Relaxed structures from a DFT study of As on Si's site next to interstitial O in Si (Fd-3m)

They can include metastable forms, forms that only their symmetry keeps from distorting, and reference structures, such as a clean host or a free molecule. Many lattices were held, and may come from another functional. Learned potentials proposed many of the starting structures, and made any amorphous part.

A supercell with the defect (1 As, 1 O and 215 Si atoms, charge +1), relaxed in r2SCAN:
217
Lattice="16.3327 0 0 0 0 16.3327 0 -16.3327 0" pbc="T T T"
Si 0.68 -15.65 0.681
Si 6.121 -15.653 0.683
Si 11.559 -15.648 0.694
Si 3.402 -12.934 0.677
Si 8.844 -12.929 0.684
Si 14.287 -12.921 0.696
Si 0.684 -10.209 0.681
Si 6.125 -10.211 0.678
Si 11.568 -10.205 0.684
Si 3.41 -7.495 0.668
Si 8.849 -7.487 0.678
Si 14.292 -7.482 0.682
Si 0.683 -4.767 0.675
Si 6.132 -4.77 0.669
Si 11.57 -4.763 0.679
Si 3.406 -2.043 0.677
Si 8.84 -2.044 0.691
Si 14.289 -2.04 0.68
Si 4.761 -14.29 2.041
Si 10.204 -14.287 2.05
Si 15.654 -14.291 2.045
Si 2.042 -11.575 2.038
Si 7.485 -11.569 2.043
Si 4.766 -8.851 2.037
Si 15.649 -8.86 2.028
Si 10.208 -8.846 2.042
Si 2.048 -6.136 2.022
Si 7.491 -6.126 2.037
Si 12.928 -6.124 2.04
Si 4.777 -3.404 2.026
Si 10.214 -3.403 2.042
Si 15.654 -3.405 2.032
Si 2.048 -0.678 2.035
Si 7.493 -0.677 2.037
Si 12.931 -0.68 2.043
Si 12.927 -11.564 2.05
Si 3.402 -15.653 3.403
Si 8.848 -15.653 3.408
Si 14.289 -15.653 3.405
Si 0.681 -12.932 3.405
Si 6.125 -12.934 3.402
Si 11.569 -12.93 3.409
Si 3.409 -10.221 3.394
Si 8.849 -10.211 3.402
Si 14.292 -10.208 3.407
Si 0.695 -7.519 3.369
Si 6.134 -7.494 3.395
Si 11.571 -7.487 3.402
Si 3.424 -4.786 3.375
Si 8.855 -4.767 3.398
Si 14.294 -4.763 3.394
Si 0.689 -2.048 3.385
Si 6.15 -2.049 3.38
Si 11.572 -2.038 3.406
Si 15.641 -6.182 4.705
Si 2.073 -3.407 4.721
Si 4.806 -0.679 4.721
Si 2.039 -14.293 4.77
Si 7.486 -14.291 4.765
Si 12.934 -14.292 4.769
Si 4.766 -11.576 4.762
Si 10.209 -11.57 4.766
Si 15.652 -11.572 4.765
Si 2.048 -8.866 4.752
Si 7.491 -8.851 4.762
Si 12.928 -8.848 4.763
Si 4.778 -6.134 4.754
Si 10.212 -6.127 4.761
Si 7.501 -3.405 4.754
Si 12.932 -3.41 4.766
Si 10.213 -0.68 4.769
Si 15.679 -0.679 4.751
Si 0.758 -4.89 5.997
Si 0.678 -15.658 6.137
Si 6.127 -15.654 6.124
Si 11.584 -15.662 6.131
Si 3.402 -12.933 6.127
Si 8.851 -12.936 6.124
Si 14.296 -12.935 6.131
Si 0.683 -10.214 6.123
Si 6.132 -10.219 6.119
Si 11.571 -10.21 6.125
Si 3.424 -7.514 6.103
Si 8.855 -7.491 6.121
Si 14.294 -7.495 6.125
Si 6.151 -4.779 6.11
Si 11.565 -4.761 6.128
Si 3.484 -2.072 6.054
Si 8.85 -2.041 6.124
Si 14.285 -2.009 6.103
As 15.706 -3.528 7.364
Si 2.146 -0.697 7.373
Si 4.76 -14.296 7.487
Si 10.212 -14.294 7.489
Si 15.645 -14.293 7.514
Si 2.043 -11.571 7.487
Si 7.49 -11.574 7.485
Si 12.929 -11.569 7.488
Si 4.777 -8.863 7.482
Si 15.653 -8.856 7.483
Si 10.213 -8.847 7.485
Si 2.072 -6.167 7.479
Si 7.501 -6.134 7.482
Si 12.93 -6.124 7.478
Si 4.801 -3.418 7.468
Si 10.208 -3.4 7.489
Si 7.49 -0.68 7.484
Si 12.945 -0.668 7.533
Si 0.953 -2.252 8.628
Si 3.401 -15.67 8.848
Si 8.845 -15.649 8.848
Si 6.123 -12.933 8.847
Si 11.518 -12.881 8.849
Si 3.406 -10.212 8.846
Si 8.835 -10.195 8.845
Si 14.288 -10.209 8.849
Si 0.688 -7.503 8.84
Si 6.145 -7.505 8.839
Si 3.475 -4.826 8.816
Si 8.849 -4.765 8.848
Si 6.134 -2.045 8.843
Si 14.181 -15.522 8.9
Si 0.678 -12.924 8.853
Si 11.571 -7.485 8.852
Si 14.28 -4.789 8.881
Si 11.559 -2.034 8.856
O 16.141 -1.436 9.398
Si 2.027 -14.299 10.206
Si 7.484 -14.289 10.209
Si 12.837 -14.197 10.249
Si 4.763 -11.571 10.208
Si 15.648 -11.565 10.213
Si 10.176 -11.538 10.217
Si 2.047 -8.852 10.21
Si 7.489 -8.848 10.211
Si 12.93 -8.846 10.209
Si 4.8 -6.161 10.207
Si 10.212 -6.12 10.209
Si 15.675 -6.139 10.21
Si 2.135 -3.506 10.194
Si 7.49 -3.404 10.208
Si 12.943 -3.357 10.221
Si 4.773 -0.686 10.202
Si 10.201 -0.67 10.218
Si 15.391 -0.441 10.443
Si 6.125 -15.653 11.569
Si 0.66 -15.58 11.643
Si 11.533 -15.63 11.593
Si 3.4 -12.938 11.563
Si 8.83 -12.918 11.575
Si 14.272 -12.897 11.59
Si 0.68 -10.208 11.571
Si 6.12 -10.205 11.569
Si 11.558 -10.195 11.575
Si 3.401 -7.484 11.568
Si 8.846 -7.481 11.569
Si 14.288 -7.486 11.57
Si 0.675 -4.754 11.565
Si 6.125 -4.763 11.567
Si 11.583 -4.76 11.562
Si 3.4 -2.038 11.553
Si 8.845 -2.041 11.572
Si 14.189 -1.994 11.692
Si 4.761 -14.293 12.928
Si 10.18 -14.272 12.949
Si 2.04 -11.572 12.927
Si 7.475 -11.561 12.936
Si 12.916 -11.544 12.948
Si 4.76 -8.845 12.929
Si 10.203 -8.837 12.935
Si 15.654 -8.844 12.931
Si 2.038 -6.119 12.928
Si 7.485 -6.122 12.929
Si 12.934 -6.12 12.93
Si 4.759 -3.4 12.925
Si 10.211 -3.399 12.928
Si 15.645 -3.377 12.931
Si 2.027 -0.682 12.923
Si 7.484 -0.679 12.932
Si 15.624 -14.238 12.982
Si 12.844 -0.642 13.017
Si 3.4 -15.657 14.285
Si 8.83 -15.648 14.304
Si 14.273 -15.633 14.323
Si 0.676 -12.902 14.319
Si 6.118 -12.929 14.292
Si 11.56 -12.921 14.301
Si 3.402 -10.211 14.287
Si 8.844 -10.205 14.293
Si 14.286 -10.193 14.302
Si 0.68 -7.484 14.29
Si 6.125 -7.487 14.287
Si 11.568 -7.48 14.292
Si 3.402 -4.762 14.288
Si 8.85 -4.764 14.287
Si 14.294 -4.759 14.288
Si 0.678 -2.036 14.298
Si 6.123 -2.042 14.289
Si 11.522 -2.04 14.337
Si 2.04 -14.292 15.649
Si 2.042 -8.85 15.646
Si 4.766 -6.126 15.644
Si 15.652 -6.123 15.65
Si 7.49 -3.401 15.647
Si 4.764 -0.679 15.649
Si 7.475 -14.285 15.659
Si 12.917 -14.274 15.676
Si 4.76 -11.569 15.651
Si 10.202 -11.563 15.658
Si 15.645 -11.553 15.668
Si 7.485 -8.845 15.652
Si 12.926 -8.837 15.658
Si 10.208 -6.121 15.651
Si 2.043 -3.401 15.65
Si 12.928 -3.399 15.653
Si 10.18 -0.672 15.68
Si 15.648 -0.675 15.656
